Relaxed surfaces of Th2Pt4Ir2Ga (C2)

Miller indices refer to the conventional cell with roughly a = 9.7 Å, b = 5.7 Å, c = 6.3 Å, beta = 104.1°. A slab's termination, or an adsorbate's site, needn't be the most stable one. Unless it was free, the lattice is the bulk crystal's, which may come from another functional.

A (001) slab (2 Ga, 4 Ir, 8 Pt and 4 Th atoms), relaxed in RPBE:
18
Lattice="5.6791 0 0 2.7813 4.9514 0 0 0 25.6912" pbc="T T F"
Pt 0.151 0.08 7.869
Pt 1.508 2.506 7.889
Ir 2.874 0.112 7.964
Th 4.371 2.52 8.85
Ga 7.143 4.245 9.783
Th 1.608 0.888 10.691
Ir 4.468 0.978 11.646
Pt 3.03 3.358 11.651
Pt 5.794 3.371 11.72
Pt 5.866 1.694 14.04
Ir 4.338 4.226 14.046
Pt 7.282 4.241 13.971
Th 3.036 1.724 15
Ga 5.859 3.494 15.908
Th 0.261 0.114 16.841
Ir 3.093 0.241 17.728
Pt 1.674 2.604 17.802
Pt 4.454 2.599 17.822

A (001) slab with H added as an adsorbate (2 Ga, 1 H, 4 Ir, 8 Pt and 4 Th atoms), relaxed in RPBE with the first 12 atoms held:
19
Lattice="5.6791 0 0 2.7813 4.9514 0 0 0 25.6912" pbc="T T F"
Pt 0.151 0.08 6.619
Pt 1.508 2.506 6.639
Ir 2.874 0.112 6.714
Th 4.371 2.52 7.6
Ga 7.143 4.245 8.533
Th 1.608 0.888 9.441
Ir 4.468 0.978 10.396
Pt 3.03 3.358 10.401
Pt 5.794 3.371 10.47
Pt 7.282 4.241 12.721
Pt 5.866 1.694 12.79
Ir 4.338 4.226 12.796
Th 3.029 1.724 13.711
Ga 5.87 3.486 14.669
Th 0.286 0.074 15.585
Ir 3.097 0.233 16.532
Pt 1.67 2.577 16.545
Pt 4.43 2.507 16.576
H 4.842 4.077 17.427

A (001) slab with CH3 added as an adsorbate (1 C, 2 Ga, 3 H, 4 Ir, 8 Pt and 4 Th atoms), relaxed in RPBE with the first 12 atoms held:
22
Lattice="5.6791 0 0 2.7813 4.9514 0 0 0 25.6912" pbc="T T F"
Pt 0.151 0.08 6.619
Pt 1.508 2.506 6.639
Ir 2.874 0.112 6.714
Th 4.371 2.52 7.6
Ga 7.143 4.245 8.533
Th 1.608 0.888 9.441
Ir 4.468 0.978 10.396
Pt 3.03 3.358 10.401
Pt 5.794 3.371 10.47
Pt 7.282 4.241 12.721
Pt 5.866 1.694 12.79
Ir 4.338 4.226 12.796
Th 3.028 1.73 13.636
Ga 5.85 3.492 14.687
Th 3.052 4.936 15.594
Pt 4.375 2.328 16.447
Pt 1.639 2.419 16.499
Ir 2.989 0.029 16.731
C 5.388 4.373 18.721
H 5.216 3.311 18.936
H 1.759 0.008 19.106
H 6.314 4.687 19.233

A (001) slab with CH3 added as an adsorbate (1 C, 2 Ga, 3 H, 4 Ir, 8 Pt and 4 Th atoms), relaxed in RPBE with the first 12 atoms held:
22
Lattice="5.6791 0 0 2.7813 4.9514 0 0 0 25.6912" pbc="T T F"
Pt 0.151 0.08 6.619
Pt 1.508 2.506 6.639
Ir 2.874 0.112 6.714
Th 4.371 2.52 7.6
Ga 7.143 4.245 8.533
Th 1.608 0.888 9.441
Ir 4.468 0.978 10.396
Pt 3.03 3.358 10.401
Pt 5.794 3.371 10.47
Pt 7.282 4.241 12.721
Pt 5.866 1.694 12.79
Ir 4.338 4.226 12.796
Th 3.037 1.732 13.718
Ga 5.829 3.486 14.694
Th 0.282 0.173 15.603
Ir 3.208 0.408 16.401
Pt 1.71 2.695 16.545
Pt 4.468 2.795 16.81
C 4.467 3.61 18.782
H 3.522 4.114 19.022
H 5.308 4.28 18.993
H 4.555 2.702 19.397
